Relaxed structures: amorphous Ni50W38B12

A learned potential made each cell by melting and quenching, and DFT then relaxed it at 0 K.

A cell of the glass, with its volume free (12 B, 50 Ni and 38 W atoms), relaxed in r2SCAN:
100
Lattice="10.6515 0 0 0 10.6515 0 0 0 10.6515" pbc="T T T"
W 1.763 8.406 0.282
B 8.384 6.166 0.406
Ni 10.323 6.785 0.386
B 3.239 10.041 0.372
W 5.05 0.875 0.475
W 5.813 3.337 0.486
W 5.099 8.742 0.595
W 7.302 10.088 0.689
Ni 9.637 8.965 0.966
Ni 3.235 2.93 1.055
Ni 3.407 6.643 1.125
Ni 9.285 0.782 1.199
W 1.465 5.072 1.419
W 0.792 2.165 1.7
Ni 8.804 3.171 1.699
Ni 7.206 5.196 1.699
Ni 7.574 7.648 1.664
Ni 4.595 4.676 1.994
Ni 7.09 1.426 2.102
W 2.825 0.507 2.22
Ni 9.582 5.601 2.304
Ni 0.472 10.324 2.285
B 5.567 0.073 2.563
B 9.29 7.782 2.642
Ni 3.442 8.598 2.552
W 0.967 7.554 2.656
W 5.453 6.753 2.819
Ni 8.073 9.896 2.912
W 4.698 2.126 3.12
Ni 6.768 3.503 3.2
B 8.554 4.276 3.441
Ni 3.12 6.118 3.353
Ni 5.786 8.999 3.449
W 2.681 3.743 3.494
W 10.569 3.47 3.69
W 9.486 1.052 3.82
Ni 10.04 9.121 3.969
Ni 7.479 5.743 4.083
Ni 1.861 9.58 4.082
Ni 1.013 5.618 4.245
Ni 4.97 4.672 4.329
Ni 7.747 8.086 4.358
W 1.769 1.454 4.529
Ni 9.687 6.857 4.471
W 4.131 10.411 4.55
W 6.662 0.719 4.653
B 6.033 2.996 4.982
W 3.499 7.806 5.027
Ni 8.184 2.879 5.055
B 8.435 9.955 5.072
Ni 5.86 6.881 5.399
Ni 0.951 7.951 5.401
Ni 0.168 10.56 5.597
W 9.619 4.824 5.704
Ni 1.57 3.701 5.793
W 3.985 2.525 5.851
Ni 10.313 2.332 6.128
Ni 6.758 4.588 6.163
W 2.112 5.959 6.443
Ni 8.16 6.67 6.409
Ni 9.37 8.743 6.44
W 6.567 9.064 6.364
Ni 4.431 5.239 6.498
Ni 2.434 10.352 6.502
B 4.087 9.214 6.58
Ni 4.856 0.35 6.838
W 8.672 0.659 6.946
W 6.56 2.115 7.02
Ni 10.505 6.702 7.119
Ni 4.475 7.462 7.368
W 1.722 1.755 7.539
Ni 0.324 4.257 7.814
W 1.875 8.286 7.773
W 8.492 3.734 7.85
Ni 2.891 3.949 7.901
Ni 0.328 10.314 7.929
B 8.34 9.33 7.977
Ni 6.561 6.436 8.08
B 3.541 5.802 8.311
W 5.51 4.228 8.47
Ni 10.12 2.004 8.612
W 4.465 1.967 8.757
W 6.457 10.355 8.803
Ni 9.177 6.111 8.867
W 3.801 9.807 8.881
B 5.558 8.133 8.998
W 1.36 6.053 9.241
Ni 10.411 8.333 9.179
Ni 9.029 10.457 9.487
Ni 3.636 7.328 9.553
W 7.736 8.011 9.671
W 7.653 2.044 9.781
W 1.517 3.221 9.884
Ni 7.52 4.716 9.922
Ni 2.7 1.133 10.218
Ni 3.583 4.84 10.164
W 0.646 0.068 10.356
W 9.951 4.326 10.455
B 10.044 2.061 10.574
W 5.719 6.281 10.644

A cell of the glass, with its volume free (12 B, 50 Ni and 38 W atoms), relaxed in r2SCAN:
100
Lattice="10.6469 0 0 0 10.6469 0 0 0 10.6469" pbc="T T T"
B 9.194 1.921 0.168
W 6.467 5.688 0.256
Ni 5.433 1.284 0.399
B 2.615 6.521 0.426
Ni 0.044 8.903 0.488
W 8.946 6.678 0.557
Ni 2.496 8.527 0.613
Ni 4.074 5.242 0.736
Ni 1.757 4.265 1.04
B 8.459 8.909 0.955
Ni 5.75 3.5 1.128
Ni 3.173 1.201 1.289
Ni 9.539 3.545 1.289
W 0.722 1.899 1.42
Ni 0.938 6.894 1.433
Ni 9.329 0.014 1.615
W 4.675 7.591 1.596
W 6.353 9.902 1.557
W 7.644 1.952 2.024
Ni 3.859 9.84 2.127
Ni 7.587 4.723 2.322
W 3.611 3.388 2.397
W 1.177 10.192 2.432
Ni 10.021 5.537 2.479
Ni 2.7 5.843 2.589
W 7.282 7.495 2.572
W 9.874 8.242 2.801
Ni 2.362 8.205 3.045
B 6.168 3.282 3.092
W 5.093 1.098 3.156
W 5.262 5.507 3.235
Ni 0.892 3.798 3.257
Ni 2.208 1.635 3.617
W 10.069 1.617 3.639
W 7.849 10.253 3.708
Ni 9.09 3.736 3.848
Ni 5.615 9.006 3.869
B 10.062 10.069 4.012
W 0.908 6.612 4.202
Ni 8.684 6.252 4.281
Ni 3.439 9.952 4.43
Ni 4.847 3.213 4.552
W 7.241 1.907 4.74
W 3.774 7.103 4.688
W 2.714 4.482 4.765
W 7.068 4.501 5.064
W 1.21 10.442 5.247
Ni 10.489 4.838 5.399
W 9.309 8.393 5.404
Ni 5.42 0.306 5.598
W 6.375 7.074 5.614
W 0.815 2.658 5.772
B 4.904 8.931 5.769
W 3.276 1.669 5.897
Ni 1.876 8.263 6.031
Ni 7.194 9.493 5.997
W 9.414 0.45 6.063
Ni 8.912 3.116 6.337
W 4.868 5.08 6.427
Ni 5.532 2.621 6.6
Ni 8.567 5.694 6.704
Ni 0 6.868 6.702
Ni 3.436 10.056 6.845
W 2.101 5.794 6.85
Ni 4.024 7.604 7.176
B 4.961 0.843 7.526
W 7.267 1.141 7.576
Ni 7.888 7.797 7.66
B 8.269 9.703 7.693
W 1.01 0.882 7.758
W 2.89 3.374 7.794
W 10.629 4.434 7.934
W 0.143 8.996 7.851
W 7.164 4.103 8.015
W 5.681 9.267 7.996
Ni 5.977 6.511 8.249
B 9.401 0.212 8.318
B 3.839 5.924 8.251
Ni 9.333 2.275 8.655
Ni 2.468 9.141 8.743
Ni 9.725 6.598 8.795
Ni 5.331 2.444 8.894
W 3.352 0.916 9.088
B 7.801 6.258 9.069
B 5.623 0.483 9.199
Ni 4.891 4.627 9.212
Ni 2.386 5.22 9.483
Ni 9.053 8.84 9.519
Ni 1.191 7.327 9.598
W 1.1 2.826 9.699
Ni 4.062 7.276 9.718
Ni 8.749 4.538 9.799
Ni 10.276 0.465 10.04
W 7.714 0.194 10.068
Ni 7.361 2.674 10.143
W 6.7 8.124 10.217
Ni 3.516 3.062 10.437
Ni 0.189 5.261 10.439
Ni 4.525 9.673 10.38
Ni 1.732 10.592 10.551

A cell of the glass, with its volume free (12 B, 50 Ni and 38 W atoms), relaxed in r2SCAN:
100
Lattice="10.6683 0 0 0 10.6683 0 0 0 10.6683" pbc="T T T"
Ni 1.071 2.313 0.022
B 3.829 0.066 0.126
Ni 6.194 5.965 0.07
Ni 8.743 5.48 0.342
B 9.201 7.446 0.271
W 5.722 9.133 0.396
B 9.819 10.313 0.435
W 6.885 3.476 0.523
Ni 5.442 1.306 0.596
Ni 8.255 9.109 0.673
Ni 8.321 0.959 0.773
Ni 0.564 4.842 0.79
Ni 2.288 6.409 0.84
W 9.564 3.081 0.95
B 2.18 3.606 0.906
W 4.254 4.35 0.899
Ni 3.176 8.763 0.878
W 0.389 8.504 1.185
Ni 0.077 0.846 1.726
W 2.786 1.456 1.885
Ni 4.637 6.996 1.892
W 7.381 7.044 1.943
B 8.213 4.719 2.085
Ni 6.721 0.524 2.298
Ni 9.802 6.756 2.312
Ni 4.443 10.307 2.264
Ni 1.018 2.984 2.483
Ni 2.053 9.756 2.648
W 5.999 4.871 2.687
Ni 8.999 10.171 2.75
W 7.907 2.588 2.807
W 2.653 4.813 2.822
W 4.976 2.361 2.983
Ni 10.051 4.564 3.056
Ni 2.11 7.315 3.078
W 6.476 9.057 3.181
Ni 0.048 8.637 3.62
Ni 9.93 2.177 3.87
Ni 4.168 8.558 4.039
W 0.675 0.343 4.14
Ni 3.291 0.418 4.297
W 8.034 5.435 4.295
B 0.94 4.467 4.399
Ni 5.796 0.45 4.505
Ni 5.721 6.749 4.451
Ni 4.707 4.37 4.644
W 8.456 8.025 4.555
W 2.355 2.778 4.717
W 8.439 0.207 5.025
W 0.075 6.472 4.965
W 7.011 2.785 5.083
W 2.727 5.966 5.236
W 2.078 8.844 5.175
Ni 9.712 3.895 5.348
Ni 4.563 2.11 5.64
Ni 6.13 8.996 5.655
Ni 10.577 1.757 6.098
B 3.595 4.076 6.244
B 4.838 5.74 6.23
W 10.508 9.406 6.243
Ni 1.94 0.696 6.372
B 7.978 4.559 6.396
W 7.167 6.733 6.567
W 4.183 10.409 6.579
W 1.312 4.105 6.711
W 4.128 7.749 6.802
W 6.621 0.809 6.931
W 5.865 3.916 7.034
Ni 8.02 9.173 7.055
Ni 9.758 5.135 7.32
Ni 9.422 7.389 7.3
W 8.644 2.673 7.438
W 1.291 6.916 7.352
Ni 9.266 0.379 7.544
Ni 1.89 9.251 7.725
W 3.564 2.624 7.866
Ni 3.385 5.379 7.856
B 0.583 0.144 8.119
Ni 0.982 2.162 8.247
Ni 5.652 6.201 8.325
W 5.94 8.848 8.301
Ni 2.674 0.582 8.631
W 7.686 4.764 8.847
Ni 5.007 0.49 9.032
Ni 6.479 2.311 9.032
W 9.975 9.031 9.174
Ni 10.16 3.758 9.293
B 2.123 6.093 9.329
Ni 3.686 9.244 9.263
Ni 4.957 4.147 9.36
W 10.477 6.285 9.428
Ni 7.785 7.423 9.372
W 7.549 10.621 9.378
Ni 2.108 4.163 9.541
Ni 9.954 1.102 9.659
B 8.409 2.521 9.72
Ni 1.699 7.997 9.762
W 4.11 6.975 9.981
Ni 3.524 2.262 10.28
W 1.457 10.46 10.507

A cell of the glass, with its volume free (12 B, 50 Ni and 38 W atoms), relaxed in r2SCAN:
100
Lattice="10.6425 0 0 0 10.6425 0 0 0 10.6425" pbc="T T T"
B 3.075 3.294 0.203
Ni 7.977 7.374 0.193
W 7.982 9.863 0.169
W 1.057 1.878 0.264
Ni 6.593 2.745 0.33
Ni 1.945 7.013 0.264
Ni 4.317 1.728 0.691
Ni 9.699 5.658 0.741
Ni 5.526 6.661 0.795
W 9.388 3.113 1.041
Ni 7.394 5.05 1.053
Ni 3.839 8.452 1.07
W 1.492 4.723 1.155
Ni 2.647 10.607 1.224
W 4.906 4.156 1.335
B 6.661 8.39 1.348
B 9.157 8.578 1.684
W 5.43 10.358 1.653
W 10.14 0.138 1.786
Ni 7.656 1.216 1.8
Ni 1.438 8.754 1.956
Ni 2.855 2.997 2.305
B 1.728 1.259 2.395
Ni 0.411 6.677 2.444
Ni 3.041 6.714 2.462
Ni 5.566 2.083 2.641
W 8.247 6.732 2.621
Ni 7.463 3.492 2.726
Ni 0.513 2.751 2.758
Ni 9.658 4.668 2.992
B 3.698 4.92 3.017
W 7.742 9.64 3.017
Ni 3.603 0.903 3.224
W 5.581 7.927 3.198
Ni 3.502 9.12 3.397
W 5.963 5.393 3.485
Ni 10.013 8.584 3.543
W 9.024 1.987 3.815
W 1.623 4.881 3.903
W 1.167 10.437 3.976
B 9.577 10.488 4.128
Ni 5.58 0.051 4.236
Ni 4.136 3.483 4.338
W 1.706 7.753 4.445
Ni 6.63 2.305 4.667
W 2.014 2.153 4.752
Ni 7.768 7.585 4.85
Ni 10.461 3.603 4.991
W 3.834 6.117 5.014
W 10.149 6.407 4.951
B 6.653 9.227 4.98
B 4.468 1.689 5.123
W 8.015 4.77 5.104
Ni 7.872 0.251 5.352
Ni 4.794 8.497 5.514
W 3.319 10.391 5.537
Ni 10.322 0.767 5.854
W 9.523 9.021 6.048
B 1.498 6.111 6.145
Ni 6.152 6.398 6.096
W 5.587 3.681 6.381
W 8.533 2.604 6.526
W 2.696 4.245 6.509
Ni 1.28 9.476 6.507
Ni 0.786 2.608 6.828
W 5.883 0.972 6.856
Ni 2.843 7.627 6.88
Ni 8.539 6.87 6.955
Ni 3.279 1.803 7.053
W 6.719 9.074 7.216
W 10.31 4.89 7.259
B 4.905 7.677 7.373
Ni 7.448 4.857 7.621
W 0.333 7.554 7.759
W 8.512 0.362 7.925
W 4.525 5.51 7.887
W 4.076 9.792 7.975
W 1.243 0.559 8.063
Ni 7.05 2.648 8.493
Ni 1.964 5.827 8.538
Ni 10.09 2.22 8.686
W 6.693 6.955 8.732
Ni 8.867 8.642 8.662
W 2 3.286 8.876
W 4.621 2.957 8.981
Ni 9.155 6.23 9.117
W 3.726 7.593 9.386
Ni 3.141 0.953 9.471
W 5.97 0.631 9.604
Ni 8.376 4.048 9.707
Ni 0.037 4.269 9.752
Ni 6.066 4.792 9.75
Ni 1.982 9.42 9.839
Ni 10.341 10.515 9.777
B 0.428 6.165 9.851
Ni 8.459 1.477 10.171
Ni 5.743 8.795 10.154
Ni 3.6 5.255 10.3
B 4.051 10.012 10.355
W 10.448 8.193 10.635

A cell of the glass, with its volume free (12 B, 50 Ni and 38 W atoms), relaxed in r2SCAN:
100
Lattice="10.6501 0 0 0 10.6501 0 0 0 10.6501" pbc="T T T"
Ni 0.517 9.965 0.133
Ni 4.168 4.059 0.316
Ni 1.766 4.232 0.41
B 10.619 3.148 0.486
W 10.107 5.349 0.496
B 4.466 8.928 0.529
W 2.176 8.137 0.555
Ni 6.523 3.573 0.7
W 7.179 1.157 0.758
W 1.923 1.789 0.767
Ni 5.687 7.2 0.765
Ni 3.639 6.223 1.11
Ni 8.41 7.341 1.309
Ni 8.981 2.701 1.675
Ni 6.701 9.171 1.682
Ni 9.544 0.101 1.842
W 4.755 0.194 1.847
Ni 10.571 8.091 1.813
Ni 1.393 6.044 1.915
Ni 4.773 2.564 1.971
Ni 2.189 10.2 2.028
W 7.986 4.938 2.087
Ni 5.443 4.96 2.35
Ni 4.177 8.483 2.393
B 0.726 0.988 2.587
W 3.044 4.293 2.675
W 0.55 3.427 2.792
Ni 6.919 2.869 3.008
Ni 2.791 1.687 3.116
W 7.444 0.543 3.212
W 6.678 6.978 3.196
W 10.019 6.001 3.335
W 1.932 8.023 3.417
W 8.583 8.81 3.486
Ni 4.049 6.505 3.597
Ni 0.285 9.816 3.555
Ni 9.715 1.544 3.82
Ni 8.841 3.776 4.108
W 5.751 9.152 4.229
Ni 3.329 10.144 4.237
W 4.881 2.812 4.299
Ni 6.59 4.738 4.578
W 1.652 5.742 4.627
W 1.136 1.055 4.923
Ni 2.408 3.255 4.913
Ni 10.217 7.742 5.017
Ni 8.334 6.129 5.099
B 3.364 1.371 5.189
B 7.579 10.219 5.154
Ni 7.773 1.845 5.365
Ni 0.066 3.414 5.426
W 4.265 5.029 5.497
Ni 5.748 6.987 5.48
Ni 3.602 8.061 5.494
W 5.463 0.624 5.608
Ni 9.587 10.296 5.705
W 1.314 9.106 5.863
W 7.926 8.204 6.141
Ni 10.4 5.591 6.367
Ni 6.09 3.35 6.489
W 8.429 4.054 6.691
Ni 3.887 2.645 6.777
B 0.653 0.248 6.942
W 3.081 0.04 7.03
Ni 1.528 2.274 6.993
W 2.152 4.617 7.15
Ni 1.707 7.035 7.05
Ni 7.523 10.525 7.153
W 9.632 1.774 7.268
W 5.457 8.848 7.302
B 7.344 2.04 7.429
Ni 4.031 6.597 7.424
Ni 10.104 7.773 7.412
W 6.593 5.86 7.512
B 3.172 8.462 7.481
B 4.492 4.514 7.763
W 5.334 0.978 8.192
B 0.408 5.998 8.238
Ni 9.131 5.618 8.532
W 9.786 9.98 8.476
Ni 7.913 8.083 8.596
Ni 1.654 8.916 8.737
W 0.223 3.701 8.814
W 1.215 0.949 8.981
W 6.141 3.455 8.972
Ni 7.868 1.074 9.114
W 3.033 2.965 9.122
B 6.023 7.426 9.189
Ni 4.045 8.004 9.419
Ni 4.833 5.693 9.483
W 2.216 6.112 9.502
Ni 8.551 3.455 9.844
W 6.141 9.802 9.824
W 10.303 7.612 9.911
W 7.359 5.712 10.128
W 3.311 10.466 10.061
Ni 9.889 1.439 10.388
Ni 4.871 1.765 10.469
B 7.322 8.035 10.534
Ni 8.624 9.618 10.623

A cell of the glass, with its volume free (12 B, 50 Ni and 38 W atoms), relaxed in r2SCAN:
100
Lattice="10.6397 0 0 0 10.6397 0 0 0 10.6397" pbc="T T T"
Ni 4.902 1.046 0.032
W 7.355 1.677 0.018
Ni 1.325 3.154 0.021
Ni 5.193 3.386 0.279
W 8.57 9.42 0.355
Ni 6.279 8.088 0.471
W 5.639 5.763 0.608
W 10.13 1.074 0.661
Ni 7.466 4.1 0.794
Ni 3.715 7.101 0.793
Ni 9.968 4.808 1.032
W 1.463 6.131 1.03
Ni 8.04 6.523 1.097
Ni 0.278 9.28 1.257
Ni 6.35 10.258 1.348
W 3.2 2.275 1.465
Ni 3.533 4.824 1.677
B 8.047 0.673 1.879
Ni 4.048 10.545 1.979
Ni 8.746 2.652 2.092
Ni 1.329 3.83 2.318
B 8.402 4.785 2.345
Ni 2.248 8.244 2.345
W 5.944 1.841 2.427
W 9.926 7.356 2.394
Ni 4.964 8.478 2.416
W 1.708 0.194 2.488
Ni 5.699 4.383 2.559
Ni 9.424 10.124 2.831
W 7.493 8.549 2.857
Ni 0.095 1.994 3.033
Ni 7.456 6.101 3.439
B 2.106 2.161 3.467
W 3.78 6.632 3.467
Ni 9.843 4.645 3.61
W 1.318 5.902 3.727
Ni 7.417 3.59 3.818
W 3.665 3.754 3.871
Ni 3.963 1.231 3.968
W 7.856 1.084 4.12
W 0.656 8.911 4.16
Ni 3.481 9.236 4.193
Ni 5.867 10.229 4.25
Ni 5.784 7.74 4.544
Ni 10.226 0.566 4.761
Ni 1.144 3.463 4.759
Ni 9.729 6.861 4.802
Ni 9.365 2.813 5.001
W 5.572 5.122 4.984
W 1.894 0.554 5.187
B 7.597 7.166 5.178
W 8.712 9.23 5.308
W 5.684 2.312 5.456
W 8.229 4.931 5.713
Ni 2.76 5.182 5.676
Ni 3.035 2.561 5.886
Ni 1.439 7.324 5.88
B 2.322 9.157 5.93
B 9.096 0.887 6.324
W 4.34 10.518 6.263
W 0.182 5.083 6.399
W 3.992 7.499 6.366
Ni 7.096 0.425 6.574
Ni 0.232 2.063 6.643
B 6.472 3.937 6.855
Ni 8.635 7.067 6.901
W 6.493 8.613 6.867
W 0.18 9.938 6.921
Ni 6.358 6.113 7.07
W 8.424 2.858 7.348
B 3.97 1.998 7.441
W 4.363 4.415 7.425
Ni 2.143 1.004 7.708
Ni 1.897 3.643 7.754
Ni 2.388 6.148 7.814
Ni 0.186 7.327 7.928
B 4.621 9.041 8.075
B 10.51 3.566 8.185
W 2.368 8.863 8.188
Ni 9.143 5.215 8.278
Ni 8.864 8.922 8.268
W 5.969 2.014 8.352
Ni 4.083 0.25 8.643
W 8.769 0.648 8.695
W 4.785 6.93 8.941
Ni 0.319 1.728 8.979
W 6.706 4.515 9.043
W 7.517 7.095 9.233
W 6.46 9.927 9.187
Ni 3.448 2.498 9.349
Ni 0.65 5.069 9.36
B 1.725 6.852 9.478
Ni 0.162 9.808 9.462
W 3.224 4.889 9.848
Ni 9.272 3.279 9.853
B 8.651 5.284 10.2
W 10.07 7.224 10.21
W 2.114 0.507 10.434
W 4.192 9.29 10.493
Ni 1.891 8.45 10.589
